Relaxed structures from a DFT study of interstitial Cu at the 30° Shockley partial in Ge (Fd-3m)

They can include metastable forms and reference structures, such as a clean host or a free molecule. Learned potentials proposed many of the starting structures, and made any amorphous part.

The defect in the perfect supercell (CuGe576, charge +1), relaxed in r2SCAN:
577
Lattice="20.8635 -19.6703 0 20.8635 19.6703 0 0 0 16.0607" pbc="T T T"
Ge 20.865 -17.213 -0.001
Ge 23.184 -16.394 -0.001
Ge 16.231 -13.928 -0.001
Ge 23.182 -13.935 -0.001
Ge 18.549 -13.112 -0.001
Ge 25.5 -13.117 -0.001
Ge 11.592 -10.654 -0.001
Ge 18.546 -10.654 -0.001
Ge 25.497 -10.658 -0.001
Ge 13.91 -9.836 -0.001
Ge 20.864 -9.836 -0.001
Ge 27.817 -9.839 -0.001
Ge 13.91 -7.378 -0.001
Ge 20.862 -7.379 -0.001
Ge 27.819 -7.379 -0.001
Ge 9.275 -6.558 -0.001
Ge 16.228 -6.559 -0.001
Ge 23.179 -6.559 -0.001
Ge 30.145 -6.556 -0.001
Cu 33.611 -5.331 -0.001
Ge 9.274 -4.1 -0.001
Ge 16.227 -4.101 -0.001
Ge 23.175 -4.101 -0.001
Ge 30.11 -4.093 0
Ge 37.085 -4.103 -0.001
Ge 4.64 -3.28 -0.001
Ge 11.592 -3.281 -0.001
Ge 18.544 -3.281 -0.001
Ge 25.49 -3.278 0
Ge 32.403 -3.196 0
Ge 4.638 -0.823 -0.001
Ge 11.592 -0.823 -0.001
Ge 18.546 -0.823 -0.001
Ge 25.496 -0.82 -0.001
Ge 39.412 -0.82 -0.001
Ge 32.476 -0.746 -0.001
Ge 0.005 -0.002 -0.001
Ge 6.956 -0.005 -0.001
Ge 13.91 -0.004 -0.001
Ge 20.863 -0.003 -0.001
Ge 27.812 0.004 0
Ge 34.806 0.018 -0.001
Ge 6.953 2.453 -0.001
Ge 13.91 2.454 -0.001
Ge 20.865 2.455 -0.001
Ge 27.817 2.461 -0.001
Ge 34.78 2.474 0
Ge 9.271 3.269 -0.001
Ge 16.229 3.271 -0.001
Ge 23.182 3.276 -0.001
Ge 30.134 3.283 -0.001
Ge 37.099 3.286 -0.001
Ge 9.266 5.725 -0.001
Ge 16.232 5.728 -0.001
Ge 23.184 5.735 -0.001
Ge 30.137 5.74 -0.001
Ge 11.585 6.537 -0.001
Ge 18.549 6.55 -0.001
Ge 25.501 6.556 -0.001
Ge 32.455 6.558 -0.001
Ge 11.559 8.993 -0.001
Ge 18.553 9.008 -0.001
Ge 25.503 9.014 -0.001
Ge 13.889 9.758 -0.001
Ge 20.87 9.832 -0.001
Ge 27.82 9.835 -0.001
Ge 13.963 12.208 -0.001
Ge 20.875 12.29 -0.001
Ge 27.821 12.293 -0.001
Ge 16.256 13.105 -0.001
Ge 23.191 13.112 -0.001
Ge 23.186 15.57 -0.001
Ge 18.547 16.39 -0.001
Ge 19.71 -16.39 2.008
Ge 19.706 -13.932 2.007
Ge 26.656 -13.939 2.008
Ge 15.07 -13.112 2.007
Ge 22.024 -13.115 2.007
Ge 15.069 -10.654 2.007
Ge 22.021 -10.657 2.007
Ge 28.966 -10.666 2.01
Ge 10.433 -9.836 2.007
Ge 17.387 -9.836 2.007
Ge 24.339 -9.838 2.007
Ge 10.434 -7.378 2.007
Ge 17.386 -7.378 2.007
Ge 24.338 -7.38 2.006
Ge 31.277 -7.395 2.02
Ge 12.751 -6.558 2.007
Ge 19.704 -6.559 2.007
Ge 26.657 -6.559 2.007
Ge 5.798 -4.1 2.007
Ge 12.751 -4.101 2.007
Ge 19.702 -4.101 2.007
Ge 26.644 -4.101 2.008
Ge 8.116 -3.281 2.007
Ge 15.068 -3.281 2.007
Ge 22.019 -3.28 2.008
Ge 28.957 -3.273 2.01
Ge 35.953 -3.264 2.02
Ge 1.163 -0.821 2.007
Ge 8.115 -0.823 2.007
Ge 15.069 -0.823 2.007
Ge 22.021 -0.822 2.007
Ge 28.971 -0.816 2.006
Ge 35.945 -0.806 2.015
Ge 3.48 -0.002 2.007
Ge 10.433 -0.004 2.007
Ge 17.387 -0.005 2.007
Ge 24.338 -0.001 2.007
Ge 31.288 0.011 2.015
Ge 38.263 0.007 2.01
Ge 3.478 2.456 2.007
Ge 10.432 2.453 2.007
Ge 17.388 2.453 2.007
Ge 24.34 2.457 2.007
Ge 31.294 2.47 2.009
Ge 38.255 2.464 2.008
Ge 5.796 3.273 2.007
Ge 12.751 3.271 2.007
Ge 19.706 3.274 2.007
Ge 26.657 3.279 2.008
Ge 33.615 3.282 2.009
Ge 12.75 5.729 2.009
Ge 19.708 5.732 2.007
Ge 26.66 5.737 2.007
Ge 33.615 5.74 2.007
Ge 8.111 6.547 2.008
Ge 15.071 6.542 2.008
Ge 22.025 6.554 2.007
Ge 28.977 6.558 2.007
Ge 15.078 9 2.015
Ge 22.027 9.011 2.007
Ge 28.979 9.016 2.007
Ge 10.42 9.818 2.015
Ge 17.394 9.827 2.006
Ge 24.344 9.833 2.007
Ge 17.408 12.284 2.01
Ge 24.347 12.291 2.007
Ge 19.721 13.112 2.008
Ge 26.663 13.112 2.007
Ge 19.709 15.57 2.007
Ge 22.027 16.391 2.006
Ge 33.61 -6.611 2.09
Ge 33.619 -4.048 2.091
Ge 20.867 -17.211 4.015
Ge 23.184 -16.393 4.015
Ge 16.228 -13.932 4.015
Ge 23.181 -13.936 4.015
Ge 18.547 -13.114 4.015
Ge 25.499 -13.118 4.015
Ge 11.592 -10.654 4.015
Ge 18.545 -10.656 4.015
Ge 25.494 -10.66 4.016
Ge 13.91 -9.835 4.015
Ge 20.863 -9.837 4.015
Ge 27.811 -9.842 4.018
Ge 13.91 -7.378 4.015
Ge 20.863 -7.379 4.014
Ge 27.805 -7.385 4.018
Ge 9.276 -6.558 4.015
Ge 16.227 -6.559 4.015
Ge 23.181 -6.559 4.015
Ge 30.121 -6.566 4.026
Ge 9.275 -4.1 4.015
Ge 16.226 -4.101 4.015
Ge 23.176 -4.101 4.015
Ge 30.1 -4.109 4.019
Ge 37.108 -4.093 4.026
Ge 4.639 -3.28 4.014
Ge 11.592 -3.281 4.015
Ge 18.544 -3.281 4.015
Ge 25.492 -3.279 4.017
Ge 4.639 -0.822 4.015
Ge 11.592 -0.823 4.015
Ge 18.546 -0.824 4.015
Ge 25.497 -0.82 4.015
Ge 32.453 -0.805 4.02
Ge 39.418 -0.817 4.018
Ge 0.008 0.001 4.016
Ge 6.957 -0.003 4.015
Ge 13.91 -0.005 4.015
Ge 20.863 -0.003 4.015
Ge 27.814 0.003 4.016
Ge 34.776 0.004 4.02
Ge 6.955 2.455 4.015
Ge 13.911 2.453 4.015
Ge 20.864 2.455 4.015
Ge 27.817 2.461 4.015
Ge 34.774 2.463 4.016
Ge 9.274 3.273 4.015
Ge 16.229 3.27 4.015
Ge 23.182 3.276 4.015
Ge 30.134 3.284 4.017
Ge 37.093 3.28 4.016
Ge 9.272 5.731 4.016
Ge 16.232 5.728 4.017
Ge 23.184 5.734 4.015
Ge 30.136 5.741 4.015
Ge 11.592 6.548 4.016
Ge 18.548 6.55 4.015
Ge 25.501 6.556 4.015
Ge 32.455 6.558 4.015
Ge 11.59 9.007 4.019
Ge 18.551 9.009 4.016
Ge 25.503 9.014 4.015
Ge 13.912 9.816 4.02
Ge 20.868 9.832 4.015
Ge 27.82 9.835 4.015
Ge 20.874 12.29 4.017
Ge 27.822 12.293 4.014
Ge 16.265 13.12 4.019
Ge 23.189 13.112 4.015
Ge 23.185 15.57 4.015
Ge 18.56 16.396 4.018
Ge 32.401 -3.263 4.067
Ge 13.964 12.274 4.066
Ge 19.707 -16.392 6.022
Ge 19.705 -13.934 6.023
Ge 26.658 -13.937 6.023
Ge 15.069 -13.113 6.022
Ge 22.023 -13.116 6.023
Ge 15.069 -10.655 6.022
Ge 22.02 -10.658 6.023
Ge 28.974 -10.661 6.023
Ge 10.433 -9.835 6.022
Ge 17.386 -9.836 6.022
Ge 24.337 -9.839 6.023
Ge 10.434 -7.378 6.022
Ge 17.386 -7.378 6.022
Ge 24.335 -7.381 6.024
Ge 31.294 -7.385 6.025
Ge 12.752 -6.559 6.022
Ge 19.704 -6.559 6.022
Ge 26.652 -6.56 6.026
Ge 33.61 -6.558 6.032
Ge 5.799 -4.1 6.022
Ge 12.75 -4.101 6.022
Ge 19.701 -4.101 6.022
Ge 26.647 -4.101 6.025
Ge 33.619 -4.101 6.032
Ge 8.116 -3.281 6.022
Ge 15.068 -3.282 6.022
Ge 22.017 -3.28 6.022
Ge 28.962 -3.277 6.031
Ge 35.935 -3.274 6.025
Ge 1.165 -0.82 6.023
Ge 8.116 -0.823 6.022
Ge 15.069 -0.824 6.022
Ge 22.021 -0.822 6.022
Ge 28.974 -0.818 6.023
Ge 35.936 -0.816 6.025
Ge 3.482 -0.001 6.023
Ge 10.433 -0.004 6.022
Ge 17.387 -0.005 6.022
Ge 24.338 0 6.022
Ge 31.29 0.007 6.028
Ge 38.255 0.002 6.023
Ge 3.479 2.457 6.023
Ge 10.433 2.454 6.022
Ge 17.389 2.452 6.022
Ge 24.34 2.457 6.022
Ge 31.295 2.465 6.024
Ge 38.252 2.46 6.023
Ge 5.797 3.275 6.022
Ge 12.751 3.272 6.022
Ge 19.706 3.274 6.022
Ge 26.657 3.279 6.023
Ge 33.613 3.281 6.023
Ge 12.752 5.73 6.023
Ge 19.708 5.732 6.022
Ge 26.66 5.737 6.022
Ge 33.614 5.739 6.022
Ge 15.071 6.546 6.024
Ge 8.113 6.551 6.023
Ge 22.025 6.554 6.022
Ge 28.977 6.559 6.023
Ge 15.076 9.004 6.028
Ge 22.027 9.011 6.022
Ge 28.979 9.016 6.022
Ge 10.429 9.828 6.025
Ge 17.392 9.829 6.023
Ge 24.344 9.833 6.022
Ge 17.404 12.288 6.031
Ge 24.348 12.291 6.022
Ge 19.718 13.112 6.025
Ge 26.664 13.113 6.022
Ge 19.714 15.571 6.026
Ge 22.03 16.392 6.024
Ge 20.866 -17.212 8.03
Ge 23.184 -16.394 8.03
Ge 16.228 -13.933 8.03
Ge 23.182 -13.936 8.03
Ge 18.546 -13.114 8.03
Ge 25.5 -13.117 8.03
Ge 11.592 -10.655 8.03
Ge 18.544 -10.656 8.03
Ge 25.497 -10.659 8.03
Ge 13.91 -9.836 8.03
Ge 20.862 -9.838 8.03
Ge 27.815 -9.84 8.03
Ge 13.91 -7.378 8.03
Ge 20.86 -7.38 8.03
Ge 27.815 -7.381 8.03
Ge 9.275 -6.558 8.03
Ge 16.228 -6.559 8.03
Ge 23.177 -6.559 8.03
Ge 30.133 -6.56 8.03
Ge 9.274 -4.1 8.03
Ge 16.227 -4.101 8.03
Ge 23.173 -4.101 8.03
Ge 30.132 -4.101 8.03
Ge 37.096 -4.1 8.03
Ge 4.642 -3.279 8.03
Ge 11.592 -3.281 8.03
Ge 18.544 -3.282 8.03
Ge 25.488 -3.279 8.03
Ge 32.448 -3.274 8.03
Ge 4.641 -0.822 8.03
Ge 11.592 -0.823 8.03
Ge 18.546 -0.824 8.03
Ge 25.496 -0.82 8.03
Ge 32.456 -0.815 8.03
Ge 39.414 -0.819 8.03
Ge 0.005 0 8.03
Ge 6.958 -0.003 8.03
Ge 13.91 -0.005 8.03
Ge 20.863 -0.003 8.03
Ge 27.813 0.002 8.03
Ge 34.773 0.004 8.03
Ge 6.956 2.455 8.03
Ge 13.911 2.453 8.03
Ge 20.865 2.455 8.03
Ge 27.817 2.46 8.03
Ge 34.774 2.462 8.03
Ge 9.274 3.274 8.03
Ge 16.229 3.27 8.03
Ge 23.182 3.277 8.03
Ge 30.133 3.283 8.03
Ge 37.093 3.28 8.03
Ge 9.273 5.732 8.03
Ge 16.232 5.728 8.03
Ge 23.184 5.735 8.03
Ge 30.136 5.74 8.03
Ge 11.591 6.549 8.03
Ge 18.549 6.551 8.03
Ge 25.501 6.556 8.03
Ge 32.455 6.558 8.03
Ge 11.592 9.007 8.03
Ge 18.552 9.009 8.03
Ge 25.502 9.014 8.03
Ge 13.91 9.827 8.03
Ge 20.869 9.832 8.03
Ge 27.819 9.835 8.03
Ge 13.917 12.285 8.03
Ge 20.877 12.29 8.03
Ge 27.822 12.293 8.03
Ge 16.233 13.112 8.03
Ge 23.192 13.112 8.03
Ge 23.189 15.57 8.03
Ge 18.55 16.393 8.03
Ge 19.707 -16.392 10.037
Ge 19.705 -13.934 10.037
Ge 26.658 -13.937 10.037
Ge 15.069 -13.113 10.037
Ge 22.023 -13.116 10.037
Ge 15.069 -10.655 10.037
Ge 22.02 -10.658 10.037
Ge 28.974 -10.661 10.037
Ge 10.433 -9.835 10.037
Ge 17.386 -9.836 10.037
Ge 24.337 -9.839 10.036
Ge 10.434 -7.378 10.037
Ge 17.386 -7.378 10.038
Ge 24.335 -7.381 10.036
Ge 31.294 -7.385 10.035
Ge 12.752 -6.558 10.037
Ge 19.704 -6.559 10.038
Ge 26.652 -6.56 10.034
Ge 33.61 -6.559 10.028
Ge 5.799 -4.1 10.038
Ge 12.75 -4.101 10.037
Ge 19.701 -4.101 10.038
Ge 26.647 -4.101 10.034
Ge 33.619 -4.1 10.028
Ge 8.116 -3.281 10.038
Ge 15.068 -3.281 10.037
Ge 22.018 -3.28 10.038
Ge 28.961 -3.277 10.029
Ge 35.935 -3.274 10.035
Ge 1.165 -0.82 10.036
Ge 8.116 -0.823 10.037
Ge 15.069 -0.824 10.037
Ge 22.021 -0.822 10.038
Ge 28.974 -0.818 10.037
Ge 35.936 -0.816 10.035
Ge 3.482 -0.001 10.037
Ge 10.433 -0.004 10.037
Ge 17.387 -0.005 10.037
Ge 24.338 0 10.037
Ge 31.289 0.008 10.032
Ge 38.255 0.002 10.037
Ge 3.479 2.457 10.037
Ge 10.433 2.454 10.037
Ge 17.389 2.452 10.037
Ge 24.34 2.457 10.037
Ge 31.294 2.465 10.036
Ge 38.252 2.46 10.037
Ge 5.797 3.275 10.037
Ge 12.751 3.272 10.037
Ge 19.706 3.274 10.037
Ge 26.657 3.279 10.037
Ge 33.613 3.281 10.036
Ge 12.752 5.73 10.036
Ge 19.708 5.732 10.037
Ge 26.66 5.737 10.037
Ge 33.614 5.739 10.037
Ge 15.071 6.546 10.036
Ge 8.113 6.551 10.037
Ge 22.025 6.554 10.038
Ge 28.977 6.559 10.037
Ge 15.076 9.003 10.032
Ge 22.027 9.011 10.037
Ge 28.979 9.016 10.037
Ge 10.429 9.827 10.034
Ge 17.392 9.829 10.036
Ge 24.344 9.833 10.038
Ge 17.404 12.288 10.029
Ge 24.348 12.291 10.038
Ge 19.719 13.112 10.034
Ge 26.664 13.112 10.038
Ge 19.714 15.571 10.034
Ge 22.03 16.392 10.036
Ge 20.867 -17.211 12.044
Ge 23.184 -16.393 12.044
Ge 16.228 -13.932 12.045
Ge 23.181 -13.936 12.044
Ge 18.547 -13.114 12.045
Ge 25.499 -13.118 12.044
Ge 11.592 -10.654 12.045
Ge 18.545 -10.656 12.045
Ge 25.494 -10.66 12.044
Ge 13.91 -9.835 12.045
Ge 20.863 -9.837 12.045
Ge 27.811 -9.842 12.042
Ge 13.91 -7.378 12.045
Ge 20.863 -7.379 12.045
Ge 27.805 -7.385 12.042
Ge 9.276 -6.558 12.045
Ge 16.227 -6.558 12.045
Ge 23.181 -6.559 12.045
Ge 30.121 -6.567 12.034
Ge 9.275 -4.1 12.045
Ge 16.226 -4.101 12.045
Ge 23.176 -4.101 12.044
Ge 30.1 -4.11 12.041
Ge 37.107 -4.093 12.034
Ge 4.639 -3.28 12.045
Ge 11.592 -3.281 12.045
Ge 18.544 -3.281 12.045
Ge 25.492 -3.278 12.043
Ge 32.4 -3.263 11.993
Ge 4.639 -0.822 12.045
Ge 11.592 -0.823 12.045
Ge 18.546 -0.824 12.045
Ge 25.497 -0.82 12.045
Ge 32.453 -0.805 12.04
Ge 39.418 -0.817 12.042
Ge 0.008 0.001 12.044
Ge 6.957 -0.003 12.045
Ge 13.91 -0.005 12.045
Ge 20.863 -0.003 12.045
Ge 27.814 0.003 12.043
Ge 34.776 0.004 12.04
Ge 6.955 2.455 12.045
Ge 13.911 2.453 12.044
Ge 20.864 2.455 12.045
Ge 27.817 2.461 12.045
Ge 34.774 2.463 12.044
Ge 9.274 3.273 12.045
Ge 16.229 3.27 12.044
Ge 23.182 3.276 12.045
Ge 30.134 3.284 12.043
Ge 37.093 3.28 12.044
Ge 9.273 5.731 12.044
Ge 16.232 5.728 12.043
Ge 23.184 5.734 12.045
Ge 30.136 5.741 12.044
Ge 11.592 6.548 12.043
Ge 18.548 6.55 12.045
Ge 25.501 6.556 12.045
Ge 32.455 6.558 12.045
Ge 11.59 9.007 12.04
Ge 18.551 9.009 12.043
Ge 25.503 9.014 12.045
Ge 13.912 9.816 12.04
Ge 20.868 9.832 12.045
Ge 27.82 9.835 12.045
Ge 13.965 12.274 11.993
Ge 20.874 12.29 12.043
Ge 27.822 12.293 12.045
Ge 16.265 13.12 12.041
Ge 23.189 13.112 12.044
Ge 23.185 15.57 12.045
Ge 18.56 16.396 12.042
Ge 28.966 -10.666 14.05
Ge 31.277 -7.395 14.04
Ge 33.61 -6.612 13.968
Ge 33.619 -4.048 13.969
Ge 28.958 -3.273 14.05
Ge 35.952 -3.264 14.04
Ge 35.945 -0.807 14.045
Ge 31.288 0.011 14.044
Ge 38.263 0.006 14.05
Ge 15.078 9 14.044
Ge 10.42 9.818 14.044
Ge 17.408 12.285 14.05
Ge 19.71 -16.39 14.052
Ge 19.706 -13.932 14.052
Ge 26.656 -13.939 14.052
Ge 15.07 -13.112 14.052
Ge 22.024 -13.115 14.052
Ge 15.069 -10.654 14.052
Ge 22.021 -10.657 14.053
Ge 10.433 -9.836 14.053
Ge 17.387 -9.836 14.052
Ge 24.339 -9.838 14.052
Ge 10.434 -7.378 14.053
Ge 17.386 -7.378 14.052
Ge 24.338 -7.38 14.054
Ge 12.751 -6.558 14.053
Ge 19.704 -6.559 14.052
Ge 26.657 -6.559 14.053
Ge 5.798 -4.1 14.053
Ge 12.751 -4.101 14.053
Ge 19.702 -4.101 14.052
Ge 26.645 -4.101 14.052
Ge 8.116 -3.281 14.053
Ge 15.068 -3.281 14.053
Ge 22.019 -3.28 14.052
Ge 1.163 -0.821 14.052
Ge 8.115 -0.823 14.053
Ge 15.069 -0.823 14.053
Ge 22.021 -0.822 14.053
Ge 28.971 -0.816 14.053
Ge 3.481 -0.002 14.053
Ge 10.433 -0.004 14.052
Ge 17.387 -0.005 14.053
Ge 24.338 -0.001 14.052
Ge 3.478 2.456 14.052
Ge 10.432 2.453 14.052
Ge 17.388 2.453 14.052
Ge 24.34 2.457 14.053
Ge 31.294 2.47 14.051
Ge 38.255 2.464 14.052
Ge 5.796 3.273 14.052
Ge 12.751 3.271 14.052
Ge 19.706 3.274 14.053
Ge 26.657 3.279 14.052
Ge 33.615 3.282 14.051
Ge 12.75 5.729 14.051
Ge 19.708 5.732 14.052
Ge 26.66 5.737 14.053
Ge 33.615 5.74 14.052
Ge 8.111 6.547 14.051
Ge 15.071 6.542 14.051
Ge 22.025 6.554 14.053
Ge 28.977 6.558 14.052
Ge 22.027 9.011 14.052
Ge 28.979 9.016 14.053
Ge 17.394 9.827 14.053
Ge 24.344 9.833 14.053
Ge 24.347 12.291 14.052
Ge 19.721 13.112 14.052
Ge 26.663 13.112 14.052
Ge 19.709 15.57 14.052
Ge 22.027 16.391 14.054
